Relaxed point defects in BaHf6N9 (P-31m)

Each is one defect in a periodic cell, named by the atoms that it adds and removes. Nearby atoms may have rearranged, and its site needn't be the most stable one. Unless it was free, the lattice is the bulk crystal's, which may come from another functional.

One interstitial He atom (Ba3HeHf18N27), relaxed in r2SCAN with the lattice free:
49
Lattice="0.0023 9.5828 1.6793 -8.4248 4.7909 0.8406 14.0372 -22.358 5.4351" pbc="T T T"
N 1.903 -2.119 1.864
Hf 3.771 -5.455 2.209
N -0.902 -0.459 2.155
N -3.768 1.11 2.426
N 1.848 1.11 2.425
Hf 0.928 -3.846 2.494
N -0.904 2.673 2.699
Hf -1.852 -2.225 2.779
Hf 3.766 -2.224 2.776
N -3.71 4.333 2.99
N 1.907 4.334 2.99
N 5.629 -8.882 3.076
Hf 0.964 -0.664 3.052
N 2.821 -7.283 3.341
Hf -1.88 0.946 3.332
Hf 3.737 0.946 3.329
N -0.958 5.901 3.269
N -3.712 7.465 3.539
N 0.013 -5.684 3.606
N 5.629 -5.683 3.606
Hf 0.959 2.567 3.616
Hf 7.493 -12.342 3.907
N 2.822 -4.092 3.919
Hf -1.844 4.127 3.888
Hf 4.714 -10.72 4.188
N 0.014 -2.492 4.183
N 5.63 -2.492 4.181
N 9.41 -15.676 4.258
N 2.823 -0.892 4.445
N 6.545 -14.108 4.534
Hf 1.871 -9.111 4.474
Hf 7.488 -9.111 4.472
Hf 4.686 -7.55 4.744
N 3.739 -12.447 4.824
N 9.356 -12.448 4.823
N 0.014 0.7 4.758
Hf 1.907 -5.93 5.032
Hf 7.524 -5.929 5.032
N 6.602 -10.884 5.094
Hf 4.681 -4.319 5.314
N 3.738 -9.317 5.369
N 9.354 -9.318 5.372
Hf 1.878 -2.76 5.588
N 6.548 -7.656 5.659
N 3.795 -6.094 5.937
Ba 5.626 -16.061 6.481
Ba 11.24 -16.068 6.479
Ba 8.441 -11.279 7.319
He 5.628 -9.678 7.599
